Relaxed structures from a DFT study of an O vacancy near the interface of amorphous Al2O3 on β-Ga2O3(-201)

They can include metastable forms and reference structures, such as a clean host or a free molecule. Learned potentials proposed many of the starting structures, and made any amorphous part.

A periodic cell (Al48Ga60O161, charge -2), relaxed in r2SCAN:
269
Lattice="10.5862 0 0 0.3246 10.5813 0 0 0 25.3893" pbc="T T T"
Al 0.471 9.877 0.03
Ga 5.991 8.729 0.109
Ga 7.816 0.335 0.193
Ga 3.661 6.67 0.207
Ga 9.803 2.172 0.289
Ga 1.643 4.203 0.459
O 3.32 4.877 0.815
O 5.432 6.986 0.756
O 7.642 9.211 0.922
O 8.439 3.28 1.022
O 9.611 0.428 1.145
O 0.872 2.655 1.066
O 0.367 5.498 1.068
O 8.373 6.097 1.114
O 4.753 9.972 1.089
O 6.543 1.484 1.234
O 3.804 1.927 1.218
O 6.05 4.12 1.206
O 2.598 7.709 1.268
O 10.482 8.478 1.278
O 1.849 10.426 1.295
Ga 6.389 5.931 2.02
Ga 4.276 3.814 2.11
Ga 8.663 8.158 2.124
Ga 2.045 1.612 2.2
Ga 1.029 7.222 2.245
Ga 3.212 9.292 2.155
Ga 5.028 0.812 2.41
Ga 7.202 2.912 2.5
Ga 9.341 5.115 2.515
Ga 10.837 10.151 2.629
O 2.69 3.247 3.118
O 7.109 7.423 3.069
O 4.894 5.361 3.155
O 3.293 0.405 3.288
O 5.453 2.551 3.337
O 7.661 4.639 3.32
O 9.868 6.799 3.256
O 2.032 6.063 3.425
O 4.268 8.215 3.411
O 1.47 8.858 3.396
O 9.244 9.491 3.434
O 0.618 1.111 3.479
O 8.325 1.792 3.527
O 10.454 3.948 3.462
O 6.437 10.28 3.489
Ga 3.741 6.535 3.988
Ga 5.973 8.558 4.016
Ga 7.771 0.139 4.14
Ga 9.991 2.295 4.144
Ga 1.594 4.388 4.053
Ga 3.172 0.541 5.149
Ga 9.732 6.927 5.141
Ga 5.349 2.668 5.205
Ga 7.541 4.788 5.198
Ga 1.362 8.981 5.244
O 4.875 0.974 5.718
O 7.063 3.094 5.724
O 9.256 5.227 5.694
O 0.833 7.306 5.747
O 3.049 9.452 5.753
O 4.194 3.87 5.933
O 1.451 4.506 5.92
O 6.388 5.989 5.923
O 3.635 6.636 5.885
O 8.578 8.094 5.941
O 5.842 8.734 5.899
O 7.671 0.295 5.982
O 2.041 1.738 5.957
O 9.85 2.418 5.984
O 10.771 10.196 5.969
Ga 4.834 5.404 6.938
Ga 0.488 1.156 6.98
Ga 8.086 2.049 7.012
Ga 2.656 3.274 6.967
Ga 10.27 4.169 6.984
Ga 1.879 6.259 6.968
Ga 7.032 7.512 6.955
Ga 4.077 8.375 6.955
Ga 9.215 9.618 6.982
Ga 6.236 10.503 6.976
O 9.302 0.799 8.003
O 6.531 1.464 8.009
O 0.899 2.917 7.994
O 8.714 3.594 8.01
O 3.084 5.035 7.987
O 0.33 5.679 8.011
O 5.268 7.139 7.978
O 2.514 7.796 7.98
O 7.447 9.255 7.991
O 4.703 9.906 7.996
O 1.518 0.09 8.228
O 3.7 2.216 8.215
O 5.873 4.344 8.211
O 8.065 6.448 8.216
O 10.247 8.552 8.228
Ga 3.222 0.526 8.766
Ga 5.386 2.666 8.793
Ga 7.56 4.782 8.807
Ga 9.76 6.871 8.799
Ga 1.364 8.981 8.78
Ga 0.78 3.052 9.85
Ga 5.165 7.26 9.842
Ga 9.189 0.919 9.857
Ga 2.971 5.159 9.853
Ga 7.341 9.372 9.85
O 0.294 1.371 10.437
O 2.477 3.48 10.432
O 6.852 7.697 10.448
O 9.027 9.822 10.444
O 4.66 5.597 10.458
O 3.111 0.649 10.64
O 10.209 4.244 10.648
O 4 8.443 10.634
O 6.182 10.578 10.627
O 8.034 2.118 10.65
O 5.285 2.784 10.669
O 7.46 4.904 10.687
O 1.82 6.343 10.681
O 9.655 7 10.677
O 1.244 9.101 10.652
Ga 1.347 0.284 11.635
Ga 6.474 1.533 11.642
Ga 4.635 9.987 11.62
Ga 3.525 2.415 11.668
Ga 8.66 3.662 11.657
Ga 5.692 4.534 11.714
Ga 0.253 5.768 11.684
Ga 7.885 6.636 11.717
Ga 2.45 7.876 11.661
Ga 10.079 8.741 11.673
O 4.729 1.175 12.727
O 1.988 1.804 12.671
O 4.129 3.953 12.696
O 6.325 6.064 12.737
O 8.529 8.172 12.695
O 2.873 9.613 12.681
O 10.707 10.284 12.661
O 6.925 3.3 12.752
O 9.113 5.415 12.791
O 0.68 7.536 12.799
O 7.503 0.463 12.865
O 9.699 2.596 12.865
O 1.285 4.691 12.879
O 5.665 8.924 12.857
O 3.448 6.856 12.973
Ga 9.211 0.906 13.343
Ga 0.818 3.004 13.391
Ga 7.359 9.356 13.407
Ga 2.963 5.153 13.457
Ga 5.154 7.273 13.465
Al 2.795 9.727 14.44
Al 4.669 1.208 14.516
Al 6.883 3.376 14.537
Al 9.138 5.484 14.6
Al 0.567 7.63 14.598
O 6.293 1.758 15.024
O 4.448 10.155 14.965
O 8.538 3.867 15.104
O 0.186 5.965 15.133
O 1.299 0.237 15.161
O 9.09 0.978 15.194
O 0.744 2.916 15.233
O 5.663 4.522 15.224
O 2.169 8.228 15.167
O 2.88 5.042 15.277
O 8.017 6.666 15.333
O 5.33 7.368 15.325
O 7.265 9.483 15.261
O 3.529 2.303 15.364
O 9.994 8.739 15.408
Al 6.431 6.064 15.924
Al 1.865 1.712 16.009
Al 7.317 0.654 16.108
Al 4.067 3.889 16.095
Al 9.646 2.714 16.212
Al 5.569 9.045 16.164
Al 10.511 10.343 16.166
Al 1.361 5.133 16.438
Al 8.468 8.276 16.42
Al 2.351 8.293 16.966
O 5.661 0.109 17.08
O 0.116 1.363 17.132
O 7.985 2.223 17.09
O 10.483 4.159 17.196
O 8.736 10.178 17.23
O 1.517 6.76 17.344
O 6.76 8.055 17.336
O 3.956 9.037 17.266
O 2.654 4.149 17.44
O 6.925 5.223 17.396
O 1.052 9.441 17.448
O 2.619 1.029 17.548
O 5.101 3.477 17.668
O 9.317 7.158 17.705
Al 4.105 0.129 17.921
Al 6.977 3.376 18.092
Al 1.093 0.406 18.275
Al 8.21 5.914 18.354
Al 3.82 4.074 18.726
Al 0.339 7.374 18.679
Al 7.811 0.52 18.801
Al 10.224 4.078 18.925
O 8.469 4.23 18.986
Al 6.639 8.24 19.106
O 6.638 1.89 19.184
O 10.724 5.712 19.562
O 2.133 7.864 19.615
O 4.387 0.418 19.673
O 4.202 5.514 19.661
O 7.475 6.764 19.718
O 4.934 8.305 19.684
O 7.568 9.6 19.684
O 1.202 0.141 19.94
O 9.168 0.654 19.868
O 0.475 2.848 19.866
O 10.326 8.549 19.891
O 3.509 2.91 20.019
Al 3.637 7.132 20.105
Al 5.239 2.038 20.306
Al 1.954 3.042 20.83
Al 1.261 9.056 20.833
Al 9.075 9.542 20.833
Al 4.433 9.671 20.783
Al 10.553 1.23 20.885
O 5.856 3.681 21.007
Al 0.343 5.785 21.315
Al 5.05 5.253 21.357
Al 7.998 6.428 21.385
O 1.688 4.628 21.681
O 9.253 5.163 21.813
O 4.127 6.826 21.783
O 2.942 9.396 21.756
O 8.671 7.96 21.893
O 10.645 10.176 21.863
O 5.432 1.44 21.995
O 1.573 1.792 21.951
O 0.916 7.303 21.982
O 5.598 9.263 22.028
O 6.435 6.178 22.103
O 9.493 2.111 22.25
O 8.177 10.466 22.296
Al 6.19 0.014 22.729
Al 5.649 3.087 22.814
O 4.311 4.367 22.776
Al 5.509 7.615 22.828
Al 8.938 3.659 22.894
Al 9.346 0.479 23.176
Al 2.669 4.719 23.198
O 7.273 3.567 23.564
Al 3.127 9.398 23.555
Al 1.74 1.694 23.681
Al 0.985 7.348 23.724
Al 8.656 8.211 23.655
O 6.94 7.951 23.974
O 3.058 0.526 24.084
O 4.285 8.146 24.148
O 2.077 3.367 24.166
O 2.205 6.119 24.183
O 9.876 6.941 24.195
O 0.245 0.966 24.318
O 1.572 8.911 24.259
O 9.573 9.576 24.291
O 9.835 4.093 24.358
O 6.099 10.474 24.437
O 5.285 2.451 24.459
Al 4.481 0.991 25.153
Al 6.786 3.01 25.316
Al 9.579 5.582 25.278

A periodic cell (Al48Ga60O161, charge +2), relaxed in r2SCAN:
269
Lattice="10.5862 0 0 0.3246 10.5813 0 0 0 25.3893" pbc="T T T"
Al 0.457 9.977 0.049
Ga 5.934 8.678 0.146
Ga 3.675 6.694 0.239
Ga 7.781 0.088 0.408
Ga 1.728 4.338 0.4
Ga 10.011 2.376 0.468
O 3.41 4.892 0.848
O 5.435 6.971 0.827
O 6.968 1.705 0.878
O 9.518 0.602 1.075
O 1.104 2.741 1.089
O 0.404 5.567 1.059
O 7.561 9.082 1.068
O 4.743 9.992 1.095
O 6.142 4.136 1.214
O 8.383 6.186 1.196
O 3.935 1.91 1.295
O 2.572 7.736 1.266
O 10.463 8.588 1.308
O 1.804 10.483 1.319
O 8.897 3.486 1.443
Ga 6.44 5.952 2.108
Ga 4.319 3.826 2.177
Ga 8.678 8.049 2.215
Ga 3.162 9.286 2.192
Ga 2.065 1.648 2.296
Ga 1.031 7.219 2.262
Ga 7.332 2.953 2.441
Ga 4.912 0.795 2.548
Ga 9.401 5.024 2.54
Ga 10.825 10.143 2.643
O 2.792 3.223 3.224
O 4.936 5.348 3.2
O 7.12 7.407 3.197
O 3.232 0.388 3.348
O 5.564 2.509 3.282
O 9.907 6.779 3.274
O 0.571 1.135 3.444
O 7.665 4.681 3.36
O 2.086 6.05 3.411
O 4.286 8.218 3.399
O 1.477 8.864 3.411
O 9.227 9.518 3.416
O 6.459 10.291 3.434
O 8.329 1.792 3.548
O 10.551 3.961 3.571
Ga 3.771 6.544 4.008
Ga 5.974 8.58 4.04
Ga 1.675 4.395 4.112
Ga 7.774 0.155 4.169
Ga 9.987 2.319 4.18
Ga 3.177 0.537 5.243
Ga 5.39 2.673 5.189
Ga 7.555 4.798 5.231
Ga 9.758 6.907 5.179
Ga 1.374 8.974 5.276
O 4.912 0.966 5.658
O 7.09 3.092 5.718
O 9.276 5.216 5.706
O 0.87 7.284 5.728
O 3.073 9.425 5.744
O 4.223 3.86 5.919
O 6.401 5.996 5.939
O 3.665 6.631 5.886
O 8.6 8.093 5.935
O 5.862 8.747 5.897
O 7.678 0.288 5.991
O 2.034 1.751 5.959
O 9.858 2.415 6.008
O 1.497 4.513 5.955
O 10.781 10.199 5.962
Ga 0.489 1.158 7.012
Ga 8.098 2.055 7.034
Ga 2.678 3.277 6.993
Ga 10.284 4.165 7.015
Ga 4.855 5.398 6.954
Ga 1.899 6.252 6.99
Ga 7.052 7.515 6.973
Ga 4.094 8.367 6.976
Ga 9.229 9.614 6.999
Ga 6.254 10.506 6.987
O 9.311 0.792 8.005
O 6.533 1.472 7.987
O 0.912 2.916 8.002
O 8.72 3.599 8.007
O 3.114 5.033 7.99
O 0.342 5.685 8.002
O 5.284 7.146 7.979
O 2.523 7.798 7.966
O 7.459 9.25 7.988
O 4.704 9.927 7.958
O 1.548 0.07 8.197
O 3.731 2.194 8.181
O 5.9 4.329 8.191
O 8.093 6.435 8.195
O 10.278 8.533 8.198
Ga 3.233 0.525 8.78
Ga 5.398 2.666 8.799
Ga 7.572 4.785 8.817
Ga 9.775 6.869 8.808
Ga 1.379 8.977 8.788
Ga 9.203 0.907 9.876
Ga 0.795 3.042 9.873
Ga 2.991 5.148 9.873
Ga 5.181 7.252 9.858
Ga 7.355 9.361 9.865
O 0.321 1.346 10.398
O 2.507 3.457 10.393
O 4.689 5.578 10.424
O 6.878 7.676 10.414
O 9.053 9.797 10.405
O 3.124 0.64 10.626
O 8.04 2.115 10.619
O 10.216 4.241 10.621
O 1.828 6.339 10.646
O 4.007 8.444 10.599
O 1.259 9.091 10.635
O 6.187 10.574 10.594
O 5.298 2.773 10.652
O 7.475 4.894 10.673
O 9.671 6.989 10.662
Ga 1.358 0.275 11.639
Ga 6.487 1.524 11.639
Ga 4.647 9.98 11.619
Ga 3.537 2.407 11.671
Ga 8.672 3.654 11.656
Ga 5.704 4.525 11.715
Ga 0.266 5.761 11.682
Ga 7.896 6.624 11.72
Ga 2.462 7.866 11.653
Ga 10.09 8.73 11.672
O 1.991 1.803 12.641
O 10.71 10.28 12.63
O 4.741 1.161 12.706
O 6.935 3.286 12.729
O 4.134 3.952 12.664
O 6.33 6.06 12.706
O 8.535 8.167 12.665
O 2.885 9.602 12.659
O 7.524 0.44 12.826
O 9.719 2.575 12.827
O 1.308 4.671 12.841
O 9.123 5.399 12.772
O 0.692 7.52 12.773
O 5.686 8.903 12.819
O 3.468 6.836 12.933
Ga 9.221 0.896 13.343
Ga 0.826 2.998 13.39
Ga 7.369 9.345 13.402
Ga 2.972 5.145 13.456
Ga 5.163 7.264 13.459
Al 2.805 9.707 14.429
Al 4.681 1.188 14.509
Al 6.891 3.357 14.526
Al 9.146 5.461 14.598
Al 0.574 7.61 14.586
O 4.463 10.131 14.942
O 6.31 1.735 15.001
O 1.306 0.217 15.141
O 8.546 3.838 15.087
O 0.198 5.943 15.111
O 2.181 8.202 15.141
O 9.094 0.963 15.183
O 0.75 2.897 15.22
O 5.671 4.504 15.205
O 7.274 9.466 15.245
O 3.538 2.288 15.342
O 2.887 5.026 15.264
O 8.021 6.648 15.312
O 5.338 7.351 15.304
O 10 8.722 15.385
Al 6.436 6.045 15.911
Al 1.877 1.692 15.988
Al 7.323 0.633 16.094
Al 4.074 3.872 16.085
Al 9.654 2.692 16.207
Al 5.575 9.025 16.151
Al 10.511 10.32 16.156
Al 1.366 5.119 16.431
Al 8.472 8.258 16.402
Al 2.364 8.266 16.938
O 5.673 0.093 17.069
O 0.124 1.336 17.121
O 7.993 2.191 17.105
O 10.482 4.142 17.182
O 8.746 10.159 17.219
O 1.521 6.744 17.342
O 6.759 8.04 17.324
O 3.966 9.013 17.26
O 2.658 4.144 17.432
O 6.927 5.213 17.388
O 1.058 9.403 17.442
O 2.634 1.01 17.527
O 5.104 3.47 17.664
O 9.311 7.154 17.697
Al 4.115 0.111 17.9
Al 6.977 3.373 18.079
Al 1.118 0.375 18.24
Al 8.201 5.913 18.353
Al 0.327 7.375 18.649
Al 3.825 4.083 18.713
Al 7.809 0.539 18.766
Al 10.209 4.076 18.904
O 8.458 4.228 18.993
Al 6.633 8.246 19.086
O 6.634 1.893 19.185
O 10.69 5.713 19.558
O 2.126 7.853 19.64
O 4.375 0.41 19.662
O 4.214 5.518 19.674
O 7.474 6.775 19.726
O 4.943 8.306 19.724
O 7.554 9.611 19.677
O 1.19 0.137 19.919
O 9.147 0.645 19.887
O 0.455 2.849 19.868
O 10.318 8.535 19.901
O 3.506 2.917 20.015
Al 3.637 7.133 20.104
Al 5.218 2.019 20.265
Al 10.568 1.244 20.813
Al 1.948 3.052 20.808
Al 1.264 9.052 20.801
Al 9.057 9.545 20.779
Al 4.42 9.681 20.789
O 5.843 3.672 21.019
Al 5.059 5.266 21.342
Al 0.323 5.791 21.296
Al 7.986 6.462 21.389
O 1.672 4.642 21.653
O 4.104 6.832 21.809
O 2.916 9.403 21.767
O 1.553 1.804 21.946
O 9.229 5.191 21.876
O 8.639 8.009 21.919
O 10.661 10.166 21.871
O 5.377 1.419 21.982
O 0.889 7.282 22.023
O 6.43 6.195 22.131
O 5.543 9.291 22.1
O 9.462 2.143 22.285
O 8.169 10.519 22.313
Al 6.178 0.033 22.731
Al 5.547 3.063 22.74
O 4.297 4.405 22.77
Al 5.471 7.619 22.829
Al 8.888 3.687 22.91
Al 9.4 0.498 23.057
Al 2.655 4.782 23.141
Al 3.064 9.402 23.549
O 7.204 3.445 23.598
Al 1.722 1.747 23.67
Al 0.946 7.359 23.749
Al 8.59 8.287 23.66
O 6.889 7.988 24.014
O 3.001 0.518 24.125
O 2.037 3.438 24.132
O 2.173 6.12 24.241
O 4.246 8.163 24.208
O 9.824 7.052 24.268
O 1.465 8.97 24.254
O 0.172 1.081 24.35
O 5.044 2.475 24.405
O 9.33 9.811 24.407
O 9.714 4.09 24.455
O 6.262 10.576 24.518
Al 4.434 0.951 25.167
Al 6.463 3.087 25.21
Al 9.552 5.652 25.332

A periodic cell (Al48Ga60O161, charge +1, net moment 1 μB), relaxed in r2SCAN:
269
Lattice="10.5862 0 0 0.3246 10.5813 0 0 0 25.3893" pbc="T T T"
Al 0.476 9.936 0.038
Ga 5.98 8.706 0.14
Ga 3.676 6.691 0.227
Ga 7.825 0.198 0.331
Ga 9.91 2.312 0.386
Ga 1.696 4.281 0.424
O 3.376 4.889 0.846
O 5.44 6.989 0.814
O 7.605 9.155 1.03
O 9.571 0.524 1.134
O 6.745 1.624 1.077
O 1.008 2.707 1.085
O 0.391 5.542 1.07
O 4.757 9.993 1.095
O 6.119 4.141 1.214
O 8.377 6.18 1.172
O 3.88 1.92 1.273
O 2.592 7.721 1.282
O 10.481 8.536 1.309
O 1.834 10.457 1.316
O 8.813 3.452 1.408
Ga 6.432 5.955 2.081
Ga 4.302 3.833 2.164
Ga 8.681 8.075 2.175
Ga 3.186 9.292 2.181
Ga 2.061 1.635 2.254
Ga 1.029 7.212 2.255
Ga 4.977 0.821 2.477
Ga 7.293 2.947 2.486
Ga 9.38 5.005 2.504
Ga 10.831 10.141 2.635
O 2.758 3.234 3.198
O 4.923 5.362 3.189
O 7.117 7.424 3.16
O 3.275 0.4 3.325
O 5.522 2.539 3.315
O 9.891 6.76 3.264
O 7.654 4.682 3.363
O 2.068 6.058 3.429
O 4.282 8.226 3.414
O 1.48 8.861 3.412
O 9.245 9.49 3.441
O 0.604 1.115 3.471
O 6.454 10.303 3.463
O 8.328 1.79 3.572
O 10.521 3.956 3.565
Ga 3.761 6.55 3.997
Ga 5.976 8.588 4.026
Ga 1.649 4.394 4.095
Ga 7.785 0.138 4.158
Ga 10 2.3 4.166
Ga 9.751 6.91 5.148
Ga 3.18 0.541 5.197
Ga 5.378 2.672 5.2
Ga 7.555 4.797 5.227
Ga 1.372 8.977 5.262
O 4.899 0.974 5.693
O 7.081 3.098 5.732
O 9.268 5.226 5.719
O 0.854 7.295 5.739
O 3.065 9.442 5.753
O 4.218 3.865 5.933
O 1.488 4.513 5.948
O 6.4 5.993 5.943
O 3.658 6.636 5.886
O 8.599 8.086 5.942
O 5.86 8.744 5.897
O 7.679 0.285 5.991
O 2.045 1.746 5.964
O 9.862 2.414 6.003
O 10.783 10.197 5.973
Ga 0.494 1.158 7
Ga 8.101 2.051 7.023
Ga 2.675 3.276 6.986
Ga 10.284 4.167 7.002
Ga 4.85 5.403 6.952
Ga 1.893 6.256 6.979
Ga 7.05 7.515 6.965
Ga 4.091 8.373 6.964
Ga 9.228 9.612 6.991
Ga 6.252 10.505 6.98
O 9.311 0.795 8.005
O 6.539 1.469 7.995
O 0.913 2.918 8
O 8.723 3.596 8.009
O 3.107 5.038 7.99
O 0.343 5.682 8.008
O 5.279 7.147 7.978
O 2.522 7.8 7.968
O 7.457 9.25 7.989
O 4.709 9.918 7.973
O 1.542 0.078 8.209
O 3.725 2.203 8.196
O 5.894 4.335 8.2
O 8.085 6.44 8.205
O 10.27 8.539 8.21
Ga 3.235 0.525 8.771
Ga 5.4 2.665 8.794
Ga 7.572 4.783 8.81
Ga 9.773 6.87 8.8
Ga 1.377 8.98 8.782
Ga 9.2 0.914 9.869
Ga 0.793 3.048 9.864
Ga 2.986 5.155 9.866
Ga 5.177 7.258 9.851
Ga 7.352 9.368 9.859
O 0.315 1.357 10.405
O 2.499 3.468 10.4
O 4.682 5.587 10.429
O 6.872 7.685 10.419
O 9.046 9.808 10.411
O 3.123 0.644 10.625
O 8.039 2.119 10.624
O 10.216 4.245 10.624
O 4.006 8.447 10.606
O 1.257 9.096 10.635
O 6.187 10.579 10.6
O 5.297 2.778 10.653
O 7.474 4.899 10.672
O 1.828 6.344 10.653
O 9.669 6.995 10.661
Ga 1.357 0.281 11.634
Ga 6.485 1.53 11.64
Ga 4.646 9.986 11.619
Ga 3.536 2.413 11.665
Ga 8.671 3.659 11.655
Ga 5.703 4.531 11.711
Ga 0.263 5.767 11.681
Ga 7.894 6.632 11.714
Ga 2.46 7.873 11.655
Ga 10.088 8.736 11.668
O 1.99 1.809 12.64
O 10.71 10.285 12.63
O 4.738 1.169 12.707
O 6.933 3.294 12.731
O 4.133 3.957 12.665
O 6.329 6.066 12.706
O 8.533 8.173 12.666
O 2.882 9.608 12.662
O 7.522 0.447 12.83
O 9.717 2.582 12.83
O 1.304 4.679 12.845
O 9.121 5.409 12.771
O 0.69 7.529 12.777
O 5.684 8.911 12.824
O 3.466 6.844 12.939
Ga 9.22 0.902 13.344
Ga 0.826 3.003 13.389
Ga 7.368 9.351 13.406
Ga 2.971 5.151 13.455
Ga 5.162 7.271 13.46
Al 2.803 9.717 14.432
Al 4.678 1.197 14.51
Al 6.89 3.367 14.528
Al 9.145 5.474 14.595
Al 0.572 7.621 14.59
O 4.46 10.14 14.941
O 6.306 1.744 14.999
O 1.305 0.231 15.139
O 8.548 3.853 15.08
O 0.196 5.953 15.111
O 2.178 8.215 15.148
O 9.094 0.969 15.183
O 0.749 2.908 15.219
O 5.67 4.515 15.205
O 7.272 9.476 15.249
O 3.536 2.297 15.344
O 2.887 5.035 15.264
O 8.021 6.659 15.312
O 5.339 7.361 15.306
O 9.998 8.732 15.391
Al 6.438 6.056 15.915
Al 1.872 1.703 15.994
Al 7.319 0.648 16.101
Al 4.074 3.881 16.088
Al 9.651 2.707 16.207
Al 5.573 9.036 16.156
Al 10.512 10.332 16.16
Al 1.365 5.128 16.434
Al 8.472 8.268 16.412
Al 2.357 8.28 16.95
O 5.666 0.105 17.066
O 0.122 1.352 17.12
O 7.988 2.215 17.082
O 10.483 4.152 17.184
O 8.739 10.173 17.225
O 1.516 6.754 17.34
O 6.759 8.049 17.327
O 3.963 9.026 17.257
O 2.658 4.15 17.43
O 6.932 5.219 17.387
O 1.058 9.428 17.439
O 2.629 1.021 17.533
O 5.104 3.479 17.661
O 9.313 7.158 17.701
Al 4.111 0.12 17.909
Al 6.979 3.376 18.079
Al 1.108 0.395 18.254
Al 8.208 5.912 18.356
Al 3.824 4.083 18.716
Al 0.332 7.372 18.667
Al 7.806 0.523 18.79
Al 10.215 4.073 18.911
O 8.462 4.225 18.987
Al 6.636 8.24 19.096
O 6.636 1.891 19.177
O 10.697 5.71 19.562
O 2.126 7.859 19.627
O 4.381 0.413 19.666
O 4.209 5.518 19.671
O 7.473 6.766 19.726
O 4.939 8.307 19.709
O 7.557 9.603 19.688
O 1.19 0.142 19.927
O 9.149 0.649 19.889
O 0.463 2.845 19.866
O 10.32 8.543 19.899
O 3.51 2.914 20.012
Al 3.635 7.135 20.107
Al 5.229 2.026 20.278
Al 10.558 1.241 20.849
Al 1.952 3.044 20.814
Al 1.262 9.057 20.811
Al 9.066 9.545 20.811
Al 4.428 9.678 20.788
O 5.848 3.675 21.019
Al 5.054 5.263 21.349
Al 0.322 5.777 21.308
Al 7.99 6.444 21.392
O 1.674 4.63 21.665
O 4.117 6.834 21.801
O 2.925 9.396 21.759
O 1.569 1.797 21.947
O 9.23 5.171 21.861
O 8.652 7.986 21.909
O 10.652 10.173 21.875
O 5.402 1.425 21.985
O 0.899 7.279 22.006
O 6.432 6.185 22.13
O 5.56 9.282 22.083
O 9.484 2.135 22.278
O 8.179 10.49 22.325
Al 6.186 0.026 22.734
Al 5.572 3.069 22.765
O 4.296 4.392 22.769
Al 5.489 7.616 22.834
Al 8.894 3.668 22.925
Al 9.389 0.5 23.12
Al 2.654 4.75 23.164
Al 3.089 9.386 23.546
O 7.208 3.474 23.614
Al 1.738 1.716 23.672
Al 0.966 7.345 23.736
Al 8.622 8.268 23.655
O 6.915 7.979 24.005
O 3.028 0.503 24.106
O 2.05 3.404 24.149
O 2.185 6.11 24.227
O 9.849 7.019 24.242
O 4.263 8.147 24.191
O 0.23 1.007 24.341
O 1.514 8.931 24.26
O 5.087 2.463 24.418
O 9.744 4.112 24.432
O 9.435 9.714 24.383
O 6.217 10.551 24.496
Al 4.439 0.949 25.163
Al 6.514 3.034 25.256
Al 9.561 5.647 25.317
